Relaxed structures from a DFT study of CH3CH(CH3)OH adsorbed on Si/Ti-terminated C54-TiSi2(131) (axes a < b < c)

They can include metastable forms and reference structures, such as a clean host or a free molecule. Learned potentials proposed many of the starting structures, and made any amorphous part.

A slab (C3H8OSi48Ti24), relaxed in rev-vdW-DF2 with the first 36 atoms held:
84
Lattice="11.2998 0 0 -0.3276 9.7828 0 0 0 25" pbc="T T F"
Ti 2.534 0.134 6.02
Si -0.004 1.211 6
Si 8.731 2.317 6.04
Ti 6.192 3.394 6.02
Si 3.653 4.472 6
Si 1.088 5.578 6.04
Ti 9.849 6.655 6.02
Si 7.311 7.733 6
Si 4.746 8.839 6.04
Si 6.667 0.95 6.575
Si 4.103 2.057 6.615
Ti 1.564 3.134 6.596
Si 10.325 4.211 6.575
Si 7.76 5.317 6.615
Ti 5.221 6.395 6.596
Si 2.682 7.472 6.575
Si 0.117 8.578 6.615
Ti 8.879 9.656 6.596
Si 4.083 0.167 8.302
Si 1.518 1.274 8.342
Ti 10.279 2.351 8.322
Si 7.74 3.428 8.302
Si 5.175 4.535 8.342
Ti 2.636 5.612 8.322
Si 0.098 6.689 8.302
Si 8.832 7.796 8.342
Ti 6.294 8.873 8.322
Si 8.189 1.013 8.918
Ti 5.651 2.09 8.898
Si 3.112 3.168 8.878
Si 0.547 4.274 8.918
Ti 9.308 5.351 8.898
Si 6.769 6.428 8.878
Si 4.204 7.535 8.918
Ti 1.666 8.612 8.898
Si 10.427 9.69 8.878
Si 0.516 2.39 10.626
Si 4.172 5.655 10.627
Si 7.829 8.911 10.622
Si 5.604 0.262 10.683
Ti 3.045 1.331 10.683
Si 9.258 3.518 10.68
Ti 6.705 4.592 10.675
Si 1.62 6.782 10.682
Ti 10.358 7.851 10.686
Ti 9.736 1.036 11.197
Si 7.224 2.155 11.209
Ti 2.086 4.303 11.196
Si 10.889 5.406 11.175
Ti 5.747 7.567 11.219
Si 3.248 8.671 11.18
Si 4.613 3.266 11.285
Si 8.262 6.52 11.287
Si 0.626 9.781 11.275
Ti 7.139 0.272 12.889
Si 4.683 1.293 12.897
Ti 10.789 3.542 12.886
Si 8.34 4.52 12.887
Ti 3.15 6.812 12.895
Si 0.699 7.804 12.911
Si 1.98 2.477 12.979
Si 5.639 5.725 12.963
Si 9.283 8.995 12.974
Ti 2.557 0.004 13.437
Ti 9.871 6.516 13.432
Si -0.022 1.041 13.477
Si 8.807 2.042 13.521
Ti 6.196 3.28 13.547
Si 3.589 4.318 13.457
Si 1.108 5.367 13.522
Si 7.294 7.566 13.505
Si 4.76 8.642 13.533
H 7.229 2.444 15.648
O 6.49 3.098 15.631
H 5.313 5.519 16.037
H 7.85 5.418 16.091
H 4.359 4.179 16.735
C 6.508 3.916 16.864
H 8.682 4.044 16.882
C 7.803 4.704 16.929
C 5.27 4.783 16.855
H 6.454 3.186 17.69
H 5.204 5.331 17.805
H 7.846 5.268 17.873

A slab (C3H8OSi48Ti24), relaxed in rev-vdW-DF2 with the first 36 atoms held:
84
Lattice="11.2998 0 0 -0.3276 9.7828 0 0 0 25" pbc="T T F"
Ti 2.534 0.134 6.02
Si -0.004 1.211 6
Si 8.731 2.317 6.04
Ti 6.192 3.394 6.02
Si 3.653 4.472 6
Si 1.088 5.578 6.04
Ti 9.849 6.655 6.02
Si 7.311 7.733 6
Si 4.746 8.839 6.04
Si 6.667 0.95 6.575
Si 4.103 2.057 6.615
Ti 1.564 3.134 6.596
Si 10.325 4.211 6.575
Si 7.76 5.317 6.615
Ti 5.221 6.395 6.596
Si 2.682 7.472 6.575
Si 0.117 8.578 6.615
Ti 8.879 9.656 6.596
Si 4.083 0.167 8.302
Si 1.518 1.274 8.342
Ti 10.279 2.351 8.322
Si 7.74 3.428 8.302
Si 5.175 4.535 8.342
Ti 2.636 5.612 8.322
Si 0.098 6.689 8.302
Si 8.832 7.796 8.342
Ti 6.294 8.873 8.322
Si 8.189 1.013 8.918
Ti 5.651 2.09 8.898
Si 3.112 3.168 8.878
Si 0.547 4.274 8.918
Ti 9.308 5.351 8.898
Si 6.769 6.428 8.878
Si 4.204 7.535 8.918
Ti 1.666 8.612 8.898
Si 10.427 9.69 8.878
Si 0.514 2.391 10.627
Si 4.172 5.654 10.626
Si 7.829 8.912 10.623
Si 5.602 0.262 10.683
Ti 3.044 1.331 10.684
Si 9.26 3.518 10.68
Ti 6.706 4.591 10.672
Si 1.62 6.782 10.682
Ti 10.358 7.851 10.686
Ti 9.734 1.038 11.202
Si 7.227 2.152 11.199
Ti 2.086 4.303 11.2
Si 10.889 5.407 11.175
Ti 5.746 7.568 11.217
Si 3.246 8.671 11.18
Si 0.952 0 11.277
Si 4.613 3.266 11.287
Si 8.262 6.522 11.282
Ti 7.136 0.275 12.889
Si 4.682 1.29 12.9
Ti 10.788 3.543 12.89
Si 8.343 4.529 12.884
Ti 3.15 6.812 12.896
Si 0.698 7.807 12.913
Si 1.98 2.474 12.978
Si 5.634 5.723 12.955
Si 9.284 8.995 12.972
Ti 2.556 0.004 13.438
Ti 9.869 6.519 13.43
Si -0.029 1.046 13.482
Si 8.783 2.066 13.523
Ti 6.208 3.27 13.526
Si 3.586 4.322 13.473
Si 1.102 5.373 13.519
Si 7.288 7.564 13.5
Si 4.76 8.64 13.533
O 6.349 3.336 15.612
H 7.071 2.78 15.97
H 5.28 5.018 15.992
H 7.684 5.561 16.216
C 5.93 4.36 16.591
C 7.151 5.117 17.069
H 4.279 3.135 17.256
H 7.838 4.454 17.621
C 5.129 3.683 17.685
H 6.847 5.93 17.745
H 5.756 2.982 18.258
H 4.739 4.439 18.382

A slab (C3H8OSi48Ti24), relaxed in rev-vdW-DF2 with the first 36 atoms held:
84
Lattice="11.2998 0 0 -0.3276 9.7828 0 0 0 25" pbc="T T F"
Ti 2.534 0.134 6.02
Si -0.004 1.211 6
Si 8.731 2.317 6.04
Ti 6.192 3.394 6.02
Si 3.653 4.472 6
Si 1.088 5.578 6.04
Ti 9.849 6.655 6.02
Si 7.311 7.733 6
Si 4.746 8.839 6.04
Si 6.667 0.95 6.575
Si 4.103 2.057 6.615
Ti 1.564 3.134 6.596
Si 10.325 4.211 6.575
Si 7.76 5.317 6.615
Ti 5.221 6.395 6.596
Si 2.682 7.472 6.575
Si 0.117 8.578 6.615
Ti 8.879 9.656 6.596
Si 4.083 0.167 8.302
Si 1.518 1.274 8.342
Ti 10.279 2.351 8.322
Si 7.74 3.428 8.302
Si 5.175 4.535 8.342
Ti 2.636 5.612 8.322
Si 0.098 6.689 8.302
Si 8.832 7.796 8.342
Ti 6.294 8.873 8.322
Si 8.189 1.013 8.918
Ti 5.651 2.09 8.898
Si 3.112 3.168 8.878
Si 0.547 4.274 8.918
Ti 9.308 5.351 8.898
Si 6.769 6.428 8.878
Si 4.204 7.535 8.918
Ti 1.666 8.612 8.898
Si 10.427 9.69 8.878
Si 0.515 2.388 10.621
Si 4.172 5.651 10.627
Si 7.831 8.916 10.627
Si 5.605 0.26 10.682
Ti 3.044 1.328 10.685
Si 9.26 3.524 10.683
Ti 6.701 4.593 10.683
Si 1.617 6.779 10.68
Ti 10.364 7.853 10.673
Ti 9.731 1.047 11.221
Si 7.232 2.15 11.18
Ti 2.092 4.297 11.198
Si 10.882 5.415 11.206
Ti 5.744 7.564 11.197
Si 3.247 8.667 11.176
Si 4.61 3.26 11.275
Si 8.274 6.526 11.288
Si 0.621 9.782 11.286
Ti 7.136 0.292 12.895
Si 4.683 1.282 12.912
Ti 10.796 3.531 12.885
Si 8.339 4.555 12.9
Ti 3.146 6.803 12.89
Si 0.7 7.784 12.885
Si 1.969 2.472 12.971
Si 5.638 5.738 12.981
Si 9.295 8.987 12.962
Ti 6.213 3.266 13.435
Ti 2.227 9.777 13.434
Si -0.022 1.042 13.503
Si 8.743 2.126 13.537
Si 3.632 4.303 13.479
Si 1.153 5.309 13.522
Ti 9.859 6.539 13.543
Si 7.249 7.582 13.459
Si 4.765 8.628 13.521
O 10.084 6.334 15.624
H 10.675 5.558 15.728
H 8.421 8.423 16.088
H 7.468 6.039 16.267
H 10.071 8.747 16.69
C 9.426 6.688 16.903
C 9.15 8.176 16.875
H 8.435 4.761 17.061
C 8.185 5.832 17.076
H 10.172 6.458 17.681
H 8.728 8.488 17.841
H 7.704 6.062 18.038

A slab (C3H8OSi48Ti24), relaxed in rev-vdW-DF2 with the first 36 atoms held:
84
Lattice="11.2998 0 0 -0.3276 9.7828 0 0 0 25" pbc="T T F"
Ti 2.534 0.134 6.02
Si -0.004 1.211 6
Si 8.731 2.317 6.04
Ti 6.192 3.394 6.02
Si 3.653 4.472 6
Si 1.088 5.578 6.04
Ti 9.849 6.655 6.02
Si 7.311 7.733 6
Si 4.746 8.839 6.04
Si 6.667 0.95 6.575
Si 4.103 2.057 6.615
Ti 1.564 3.134 6.596
Si 10.325 4.211 6.575
Si 7.76 5.317 6.615
Ti 5.221 6.395 6.596
Si 2.682 7.472 6.575
Si 0.117 8.578 6.615
Ti 8.879 9.656 6.596
Si 4.083 0.167 8.302
Si 1.518 1.274 8.342
Ti 10.279 2.351 8.322
Si 7.74 3.428 8.302
Si 5.175 4.535 8.342
Ti 2.636 5.612 8.322
Si 0.098 6.689 8.302
Si 8.832 7.796 8.342
Ti 6.294 8.873 8.322
Si 8.189 1.013 8.918
Ti 5.651 2.09 8.898
Si 3.112 3.168 8.878
Si 0.547 4.274 8.918
Ti 9.308 5.351 8.898
Si 6.769 6.428 8.878
Si 4.204 7.535 8.918
Ti 1.666 8.612 8.898
Si 10.427 9.69 8.878
Si 0.514 2.39 10.622
Si 4.172 5.652 10.627
Si 7.83 8.915 10.626
Si 5.605 0.26 10.682
Ti 3.043 1.329 10.686
Si 9.26 3.523 10.683
Ti 6.702 4.592 10.683
Si 1.617 6.779 10.68
Ti 10.363 7.852 10.672
Ti 9.731 1.045 11.218
Si 7.231 2.148 11.18
Ti 2.091 4.299 11.202
Si 10.884 5.413 11.199
Ti 5.744 7.564 11.2
Si 3.246 8.667 11.176
Si 0.947 0 11.282
Si 4.609 3.261 11.277
Si 8.271 6.526 11.286
Ti 7.135 0.29 12.896
Si 4.683 1.284 12.913
Ti 10.794 3.535 12.889
Si 8.339 4.55 12.897
Ti 3.146 6.804 12.89
Si 0.7 7.79 12.886
Si 1.969 2.472 12.972
Si 5.637 5.734 12.977
Si 9.292 8.984 12.958
Ti 6.214 3.265 13.438
Ti 2.227 9.78 13.431
Si -0.026 1.042 13.501
Si 8.745 2.119 13.534
Si 3.629 4.306 13.482
Si 1.14 5.327 13.522
Ti 9.865 6.529 13.525
Si 7.244 7.582 13.47
Si 4.76 8.633 13.519
O 9.994 6.567 15.61
H 10.727 6.026 15.967
H 8.783 8.134 16.038
H -0.171 8.883 16.29
C 9.488 7.517 16.618
C 10.637 8.364 17.126
H 7.949 6.131 17.236
C 8.747 6.738 17.686
H 0.079 7.745 17.657
H 10.261 9.121 17.829
H 9.432 6.075 18.238
H 8.291 7.432 18.407

A slab (C3H8OSi48Ti24), relaxed in rev-vdW-DF2 with the first 36 atoms held:
84
Lattice="11.2998 0 0 -0.3276 9.7828 0 0 0 25" pbc="T T F"
Ti 2.534 0.134 6.02
Si -0.004 1.211 6
Si 8.731 2.317 6.04
Ti 6.192 3.394 6.02
Si 3.653 4.472 6
Si 1.088 5.578 6.04
Ti 9.849 6.655 6.02
Si 7.311 7.733 6
Si 4.746 8.839 6.04
Si 6.667 0.95 6.575
Si 4.103 2.057 6.615
Ti 1.564 3.134 6.596
Si 10.325 4.211 6.575
Si 7.76 5.317 6.615
Ti 5.221 6.395 6.596
Si 2.682 7.472 6.575
Si 0.117 8.578 6.615
Ti 8.879 9.656 6.596
Si 4.083 0.167 8.302
Si 1.518 1.274 8.342
Ti 10.279 2.351 8.322
Si 7.74 3.428 8.302
Si 5.175 4.535 8.342
Ti 2.636 5.612 8.322
Si 0.098 6.689 8.302
Si 8.832 7.796 8.342
Ti 6.294 8.873 8.322
Si 8.189 1.013 8.918
Ti 5.651 2.09 8.898
Si 3.112 3.168 8.878
Si 0.547 4.274 8.918
Ti 9.308 5.351 8.898
Si 6.769 6.428 8.878
Si 4.204 7.535 8.918
Ti 1.666 8.612 8.898
Si 10.427 9.69 8.878
Si 0.514 2.388 10.62
Si 4.172 5.651 10.624
Si 7.83 8.912 10.622
Si 5.603 0.261 10.683
Ti 3.043 1.329 10.686
Si 9.26 3.523 10.683
Ti 6.705 4.593 10.684
Si 1.615 6.78 10.682
Ti 10.363 7.851 10.671
Ti 9.73 1.044 11.215
Si 7.23 2.15 11.177
Ti 2.093 4.298 11.196
Si 10.887 5.412 11.198
Ti 5.743 7.563 11.204
Si 3.244 8.667 11.175
Si 4.609 3.264 11.279
Si 8.276 6.526 11.303
Si 0.619 9.78 11.28
Ti 7.133 0.297 12.894
Si 4.679 1.29 12.92
Ti 10.794 3.531 12.886
Si 8.344 4.55 12.899
Ti 3.142 6.801 12.886
Si 0.689 7.792 12.903
Si 9.281 8.974 12.945
Si 1.968 2.474 12.968
Si 5.626 5.724 12.968
Ti 2.55 -0.001 13.431
Ti 6.217 3.265 13.438
Si -0.03 1.038 13.494
Si 8.749 2.118 13.531
Si 3.618 4.309 13.493
Si 1.123 5.336 13.5
Si 7.199 7.597 13.48
Si 4.742 8.646 13.51
Ti 9.867 6.528 13.559
O 9.471 6.619 15.644
H 8.496 6.771 15.615
H 0.658 7.61 16.006
H 9.992 9.254 16.155
H 0.497 5.977 16.707
C 0.223 7.032 16.837
C 10.023 7.213 16.88
C 9.581 8.661 16.986
H 8.484 8.751 16.966
H 9.593 6.614 17.702
H 0.662 7.396 17.778
H 9.939 9.089 17.934
